Relaxed structures: I-42m Zr3GeO8(001) on P-31m CaSb2O6(10-12)

2 cells of Zr3GeO8(001) on 1 of CaSb2O6(10-12), with [010] along [1-210]; the film is strained by +4.9% and +3.6% in the plane and −2.4% along its normal. The learned potential PET-MAD placed the film on the substrate, for up to three pairs of terminations. DFT then relaxed up to 6 Å on each side of the interface, with the rest of the substrate held and the rest of the film rigid, and the same atoms of each slab alone.

The interface (9 Ca, 8 Ge, 118 O, 18 Sb and 24 Zr atoms), relaxed in r2SCAN+rVV10:
177
Lattice="5.2529 0 0 0 10.3765 0 0 0 53.76" pbc="T T F"
O 0.465 4.649 6.73
O 4.795 1.276 6.898
Sb 0.31 2.856 7.501
O 3.603 6.506 7.507
Ca 5.187 9.666 7.922
O 1.991 2.406 8.109
O 0.934 7.487 8.058
Sb 5.198 5.731 8.345
O 4.58 3.854 8.881
O 3.241 9.002 8.918
Sb 2.6 7.085 9.097
O 1.619 5.382 9.396
O 0.94 0.024 9.823
Ca 2.639 3.29 10.022
O 4.266 6.444 10.006
O 3.605 1.064 10.385
Sb 2.615 9.729 10.678
O 1.91 7.878 10.822
O 0.698 2.525 11.217
Sb 5.244 0.677 11.446
O 4.281 9.319 11.698
O 3.606 4.025 12.02
Ca 5.237 7.164 12.094
O 1.66 0.017 12.314
O 0.966 5.055 12.588
Sb 0 3.338 12.891
O 4.559 1.484 13.119
O 3.32 6.522 13.393
Sb 2.626 4.668 13.62
O 1.66 2.952 13.924
O 0.966 7.99 14.198
Ca 2.626 0.809 14.35
O 4.287 4.005 14.502
O 3.593 9.044 14.775
Sb 2.626 7.327 15.079
O 1.933 5.473 15.306
O 0.694 0.135 15.58
Sb 0 8.657 15.808
O 4.287 6.94 16.111
O 3.593 1.602 16.385
Ca 0 4.798 16.537
O 1.66 7.994 16.689
O 0.966 2.656 16.963
Sb 0 0.939 17.266
O 4.559 9.462 17.494
O 3.32 4.123 17.768
Sb 2.626 2.269 17.995
O 1.66 0.552 18.299
O 0.966 5.591 18.572
Ca 2.626 8.787 18.724
O 4.287 1.606 18.876
O 3.593 6.645 19.15
Sb 2.626 4.928 19.453
O 1.933 3.074 19.681
O 0.694 8.112 19.955
Sb 0 6.258 20.183
O 4.287 4.541 20.486
O 3.599 9.579 20.755
Ca 5.25 2.414 20.925
O 1.655 5.588 21.056
O 0.971 0.262 21.339
Sb 0.008 8.913 21.638
O 4.57 7.063 21.868
O 3.278 1.756 22.155
Sb 2.642 10.261 22.351
O 1.65 8.56 22.707
O 0.959 3.236 22.973
Ca 2.583 6.371 23.128
O 4.309 9.622 23.233
O 3.565 4.249 23.604
Sb 2.596 2.538 23.876
O 1.996 0.64 24.075
O 0.679 5.703 24.479
Sb 5.23 3.857 24.605
O 4.28 2.105 24.82
O 3.526 7.13 24.941
Ca 0.134 0.056 25.15
O 1.53 3.036 25.491
Sb 4.969 6.63 25.979
O 4.427 4.602 26.346
O 0.421 8.429 26.418
O 1.136 5.809 27.2
O 1.032 0.323 27.333
O 3.56 2.264 27.539
O 3.862 7.28 27.621
Ge 2.285 1.228 28.171
Ge 2.393 6.487 28.179
Zr 4.761 3.717 28.254
Zr 5.17 9.065 28.328
O 3.205 5.063 28.935
O 3.364 10.281 28.865
O 1.214 2.436 29.074
O 1.475 7.714 29.137
O 0.686 4.968 29.834
O 0.868 10.167 29.911
O 4.002 2.862 30.021
O 4.194 8.081 30.002
Zr 2.372 4.035 30.686
Zr 2.528 9.172 30.713
Zr 5.25 1.449 30.881
Zr 0.002 6.597 30.91
O 3.653 0.281 31.646
O 3.609 5.462 31.649
O 1.682 2.324 31.699
O 1.699 7.492 31.715
O 1.141 4.973 32.407
O 1.184 10.148 32.44
O 4.352 2.64 32.536
O 4.313 7.858 32.532
Zr 2.735 1.266 33.357
Ge 0.109 3.861 33.358
Zr 2.735 6.455 33.357
Ge 0.109 9.049 33.358
O 1.212 2.774 34.28
O 4.253 4.942 34.279
O 1.212 7.962 34.28
O 4.253 10.13 34.279
O 1.719 0.268 34.984
O 3.745 2.259 34.988
O 1.719 5.456 34.984
O 3.745 7.448 34.988
Zr 0.109 1.269 35.906
Zr 2.735 3.862 35.913
Zr 0.109 6.457 35.906
Zr 2.735 9.05 35.913
O 1.121 2.864 36.834
O 4.349 4.86 36.834
O 1.121 8.053 36.834
O 4.349 10.048 36.834
O 1.633 0.18 37.541
O 3.836 2.357 37.542
O 1.633 5.368 37.541
O 3.836 7.545 37.542
Ge 2.735 1.267 38.462
Zr 0.109 3.861 38.461
Ge 2.735 6.455 38.462
Zr 0.109 9.049 38.461
O 3.838 0.18 39.384
O 1.626 2.348 39.383
O 3.838 5.368 39.384
O 1.626 7.536 39.383
O 4.345 2.862 40.088
O 1.119 4.854 40.092
O 4.345 8.05 40.088
O 1.119 10.042 40.092
Zr 0.108 1.268 41.017
Zr 2.735 3.863 41.01
Zr 0.108 6.456 41.017
Zr 2.735 9.051 41.01
O 3.747 0.27 41.938
O 1.722 2.266 41.938
O 3.747 5.458 41.938
O 1.722 7.454 41.938
O 4.246 2.753 42.667
O 1.23 4.97 42.669
O 4.246 7.942 42.667
O 1.23 10.159 42.669
Zr 2.737 1.266 43.586
Ge 0.112 3.861 43.55
Zr 2.737 6.455 43.586
Ge 0.112 9.049 43.55
O 1.208 2.752 44.432
O 4.267 4.97 44.431
O 1.208 7.941 44.432
O 4.267 10.158 44.431
O 1.709 0.24 45.287
O 3.767 2.292 45.286
O 1.709 5.429 45.287
O 3.767 7.48 45.286
Zr 0.113 1.268 46.097
Zr 2.738 3.861 46.12
Zr 0.113 6.456 46.097
Zr 2.738 9.05 46.12
O 1.341 2.644 47.011
O 4.134 5.081 47.011
O 1.341 7.832 47.011
O 4.134 10.269 47.011

The strained slab of I-42m Zr3GeO8(001) alone (8 Ge, 64 O and 24 Zr atoms), relaxed in r2SCAN+rVV10:
96
Lattice="5.2529 0 0 0 10.3765 0 0 0 33.6" pbc="T T F"
O 1.001 5.164 7.006
O 1.001 10.354 7.006
O 3.439 2.323 7.053
O 3.438 7.511 7.051
Ge 2.23 1.15 7.641
Ge 2.229 6.338 7.639
Zr 4.898 3.789 7.94
Zr 4.899 8.978 7.941
O 3.299 5.127 8.523
O 3.3 10.316 8.524
O 1.101 2.26 8.59
O 1.099 7.448 8.588
O 4.025 2.858 9.596
O 0.698 4.818 9.568
O 4.025 8.047 9.596
O 0.698 10.006 9.568
Zr 2.453 4.038 10.335
Zr 2.453 9.227 10.336
Zr 5.244 1.422 10.443
Zr 5.244 6.61 10.443
O 3.632 0.281 11.259
O 1.68 2.307 11.256
O 3.632 5.469 11.259
O 1.68 7.495 11.256
O 4.335 2.665 12.109
O 1.188 4.975 12.051
O 4.334 7.854 12.108
O 1.188 10.163 12.051
Zr 2.734 1.269 12.95
Zr 2.734 6.457 12.95
Ge 0.108 3.863 12.951
Ge 0.108 9.052 12.951
O 1.211 2.776 13.873
O 4.252 4.945 13.872
O 1.211 7.965 13.873
O 4.252 10.133 13.872
O 1.718 0.27 14.577
O 3.744 2.262 14.581
O 1.718 5.458 14.577
O 3.744 7.45 14.581
Zr 0.108 1.271 15.499
Zr 2.734 3.865 15.506
Zr 0.108 6.459 15.499
Zr 2.734 9.053 15.506
O 1.12 2.867 16.427
O 4.348 4.862 16.426
O 1.12 8.055 16.427
O 4.348 10.051 16.426
O 1.632 0.182 17.134
O 3.835 2.359 17.134
O 1.632 5.37 17.134
O 3.835 7.547 17.134
Ge 2.734 1.269 18.055
Zr 0.108 3.863 18.054
Ge 2.734 6.457 18.055
Zr 0.108 9.051 18.054
O 3.837 0.182 18.977
O 1.625 2.35 18.976
O 3.837 5.371 18.977
O 1.625 7.539 18.976
O 4.344 2.864 19.681
O 1.118 4.856 19.685
O 4.344 8.053 19.681
O 1.118 10.044 19.685
Zr 0.107 1.27 20.61
Zr 2.734 3.865 20.603
Zr 0.107 6.459 20.61
Zr 2.734 9.053 20.603
O 3.747 0.273 21.531
O 1.722 2.268 21.53
O 3.747 5.461 21.531
O 1.722 7.457 21.53
O 4.245 2.756 22.26
O 1.229 4.973 22.261
O 4.245 7.944 22.26
O 1.229 10.161 22.261
Ge 0.111 3.863 23.143
Ge 0.111 9.052 23.143
Zr 2.737 1.269 23.179
Zr 2.737 6.457 23.179
O 1.207 2.755 24.025
O 4.266 4.972 24.024
O 1.207 7.943 24.025
O 4.266 10.16 24.024
O 1.708 0.243 24.879
O 3.767 2.295 24.879
O 1.708 5.431 24.879
O 3.767 7.483 24.879
Zr 0.112 1.27 25.69
Zr 2.737 3.864 25.712
Zr 0.112 6.458 25.69
Zr 2.737 9.052 25.712
O 1.34 2.646 26.604
O 4.133 5.083 26.604
O 1.34 7.835 26.604
O 4.133 10.272 26.604

The interface (9 Ca, 8 Ge, 118 O, 18 Sb and 24 Zr atoms), relaxed in r2SCAN+rVV10:
177
Lattice="5.2529 0 0 0 10.3765 0 0 0 53.76" pbc="T T F"
O 0.465 4.649 6.711
O 4.795 1.276 6.879
Sb 0.31 2.856 7.482
O 3.603 6.506 7.488
Ca 5.187 9.666 7.903
O 0.934 7.487 8.038
O 1.991 2.406 8.089
Sb 5.198 5.731 8.325
O 4.58 3.854 8.862
O 3.241 9.002 8.899
Sb 2.6 7.085 9.078
O 1.619 5.382 9.376
O 0.94 0.024 9.803
Ca 2.639 3.29 10.003
O 4.266 6.444 9.987
O 3.605 1.064 10.366
Sb 2.615 9.729 10.659
O 1.91 7.878 10.802
O 0.698 2.525 11.198
Sb 5.244 0.677 11.426
O 4.281 9.319 11.679
O 3.606 4.025 12
Ca 5.237 7.164 12.075
O 1.66 0.017 12.295
O 0.966 5.055 12.569
Sb 0 3.338 12.872
O 4.559 1.484 13.1
O 3.32 6.522 13.374
Sb 2.626 4.668 13.601
O 1.66 2.952 13.905
O 0.966 7.99 14.178
Ca 2.626 0.809 14.33
O 4.287 4.005 14.483
O 3.593 9.044 14.756
Sb 2.626 7.327 15.06
O 1.933 5.473 15.287
O 0.694 0.135 15.561
Sb 0 8.657 15.789
O 4.287 6.94 16.092
O 3.593 1.602 16.366
Ca 0 4.798 16.518
O 1.66 7.994 16.67
O 0.966 2.656 16.944
Sb 0 0.939 17.247
O 4.559 9.462 17.475
O 3.32 4.123 17.748
Sb 2.626 2.269 17.976
O 1.66 0.552 18.279
O 0.966 5.591 18.553
Ca 2.626 8.787 18.705
O 4.287 1.606 18.857
O 3.593 6.645 19.131
Sb 2.626 4.928 19.434
O 1.933 3.074 19.662
O 0.694 8.112 19.936
Sb 0 6.258 20.163
O 4.287 4.541 20.467
O 3.599 9.581 20.733
Ca 0.002 2.417 20.903
O 1.655 5.588 21.036
O 0.966 0.265 21.326
Sb 0.007 8.912 21.617
O 4.568 7.064 21.848
O 3.288 1.754 22.124
Sb 2.64 10.261 22.33
O 1.65 8.56 22.685
O 0.978 3.249 22.947
Ca 2.588 6.373 23.117
O 4.301 9.61 23.212
O 3.581 4.264 23.599
Sb 2.616 2.548 23.84
O 2.015 0.649 24.058
O 0.669 5.714 24.445
Sb 0.005 3.869 24.586
O 4.304 2.125 24.772
O 3.471 7.033 24.988
Ca 0.106 0.104 25.107
O 1.564 3.037 25.462
Sb 4.995 6.668 25.959
O 0.291 8.54 26.279
O 4.572 4.546 26.409
O 1.268 6.126 27.099
O 0.777 0.315 27.395
O 3.637 2.045 27.408
O 4.079 7.163 27.707
Zr 4.64 3.492 28.181
Zr 5.089 9.021 28.251
Zr 2.205 1.158 28.442
Zr 2.402 6.438 28.571
O 1.158 2.847 29.104
O 3.352 9.912 29.078
O 3.293 4.647 29.177
O 1.336 8.093 29.252
O 0.813 0.154 30
O 3.731 2.226 30.005
O 0.882 5.417 29.977
O 3.788 7.471 30.146
Ge 4.916 1.208 30.882
Zr 2.235 3.803 30.852
Ge 4.976 6.391 30.931
Zr 2.345 9.008 30.896
O 3.853 0.069 31.764
O 0.743 2.344 31.757
O 3.879 5.24 31.776
O 0.803 7.518 31.824
O 3.273 2.809 32.512
O 1.281 4.828 32.516
O 1.284 10.039 32.524
O 3.289 8.021 32.568
Zr 2.244 1.269 33.442
Zr 4.871 3.862 33.436
Zr 2.244 6.457 33.442
Zr 4.871 9.051 33.436
O 3.858 0.271 34.363
O 0.63 2.267 34.363
O 3.858 5.459 34.363
O 0.63 7.455 34.363
O 3.345 2.775 35.071
O 1.142 4.951 35.07
O 3.345 7.963 35.071
O 1.142 10.14 35.07
Zr 4.871 1.271 35.99
Ge 2.244 3.864 35.992
Zr 4.871 6.459 35.99
Ge 2.244 9.053 35.992
O 1.135 2.783 36.913
O 3.347 4.951 36.914
O 1.135 7.971 36.913
O 3.347 10.139 36.914
O 0.628 0.278 37.621
O 3.854 2.269 37.618
O 0.628 5.466 37.621
O 3.854 7.457 37.618
Zr 2.244 1.268 38.54
Zr 4.87 3.863 38.547
Zr 2.244 6.457 38.54
Zr 4.87 9.051 38.547
O 1.232 2.865 39.467
O 3.256 4.861 39.467
O 1.232 8.053 39.467
O 3.256 10.049 39.467
O 0.719 0.18 40.175
O 3.769 2.357 40.174
O 0.719 5.369 40.175
O 3.769 7.545 40.174
Ge 4.871 1.27 41.096
Zr 2.244 3.865 41.095
Ge 4.871 6.458 41.096
Zr 2.244 9.053 41.095
O 3.762 0.189 42.017
O 0.721 2.357 42.018
O 3.762 5.377 42.017
O 0.721 7.545 42.018
O 3.242 2.874 42.778
O 1.245 4.854 42.776
O 3.242 8.062 42.778
O 1.245 10.042 42.776
Zr 2.248 1.267 43.687
Zr 4.877 3.857 43.652
Zr 2.248 6.455 43.687
Zr 4.877 9.045 43.652
O 3.88 0.268 44.507
O 0.602 2.246 44.506
O 3.88 5.456 44.507
O 0.602 7.434 44.506
O 3.355 2.699 45.469
O 1.113 4.988 45.468
O 3.355 7.887 45.469
O 1.113 10.176 45.468
Zr 4.865 1.256 46.128
Zr 4.865 6.444 46.128
Ge 2.236 3.847 46.39
Ge 2.236 9.035 46.39
O 1.026 2.667 47.033
O 3.444 5.025 47.034
O 1.026 7.855 47.033
O 3.444 10.213 47.034

The strained slab of I-42m Zr3GeO8(001) alone (8 Ge, 64 O and 24 Zr atoms), relaxed in r2SCAN+rVV10:
96
Lattice="5.2529 0 0 0 10.3765 0 0 0 33.6" pbc="T T F"
O 3.635 2.378 7.024
O 0.822 5.15 7.016
O 3.635 7.567 7.023
O 0.821 10.338 7.015
Zr 2.185 1.147 7.9
Zr 4.835 3.724 7.923
Zr 2.185 6.336 7.9
Zr 4.834 8.912 7.923
O 1.234 2.772 8.732
O 3.291 4.824 8.731
O 1.234 7.96 8.732
O 3.291 10.012 8.731
O 0.796 0.145 9.591
O 3.847 2.367 9.604
O 0.796 5.333 9.592
O 3.846 7.555 9.604
Zr 2.279 3.824 10.436
Zr 2.278 9.012 10.436
Ge 4.933 1.238 10.469
Ge 4.933 6.426 10.469
O 3.825 0.119 11.34
O 3.824 5.308 11.34
O 0.795 2.338 11.359
O 0.794 7.527 11.359
O 3.288 2.84 12.09
O 1.281 4.835 12.096
O 3.288 8.028 12.089
O 1.281 10.023 12.095
Zr 2.249 1.276 13.004
Zr 4.876 3.869 12.997
Zr 2.249 6.464 13.004
Zr 4.876 9.058 12.997
O 3.864 0.278 13.925
O 0.636 2.274 13.925
O 3.864 5.466 13.925
O 0.636 7.462 13.925
O 3.351 2.781 14.633
O 1.148 4.958 14.632
O 3.351 7.97 14.633
O 1.148 10.147 14.632
Zr 4.876 1.278 15.552
Ge 2.25 3.871 15.553
Zr 4.876 6.466 15.552
Ge 2.25 9.059 15.553
O 1.141 2.79 16.474
O 3.353 4.958 16.475
O 1.141 7.978 16.474
O 3.353 10.146 16.475
O 0.633 0.284 17.183
O 3.86 2.276 17.179
O 0.633 5.473 17.183
O 3.86 7.464 17.179
Zr 2.25 1.275 18.102
Zr 4.876 3.87 18.108
Zr 2.25 6.463 18.102
Zr 4.876 9.058 18.108
O 1.237 2.872 19.029
O 3.262 4.868 19.029
O 1.237 8.06 19.029
O 3.262 10.056 19.029
O 0.724 0.187 19.737
O 3.774 2.364 19.736
O 0.724 5.376 19.737
O 3.774 7.552 19.736
Ge 4.877 1.277 20.658
Zr 2.25 3.872 20.656
Ge 4.877 6.465 20.658
Zr 2.25 9.06 20.656
O 3.768 0.196 21.579
O 0.726 2.364 21.579
O 3.768 5.384 21.579
O 0.726 7.552 21.579
O 3.248 2.881 22.34
O 1.251 4.861 22.338
O 3.248 8.069 22.34
O 1.251 10.049 22.338
Zr 2.254 1.274 23.248
Zr 4.883 3.863 23.213
Zr 2.254 6.462 23.248
Zr 4.883 9.052 23.213
O 3.886 0.275 24.069
O 0.607 2.252 24.068
O 3.886 5.463 24.069
O 0.607 7.441 24.068
O 3.361 2.706 25.031
O 1.119 4.995 25.029
O 3.361 7.894 25.031
O 1.119 10.183 25.029
Zr 4.871 1.263 25.689
Zr 4.871 6.451 25.689
Ge 2.241 3.854 25.952
Ge 2.241 9.042 25.952
O 1.031 2.673 26.595
O 3.45 5.032 26.595
O 1.031 7.862 26.595
O 3.45 10.22 26.595
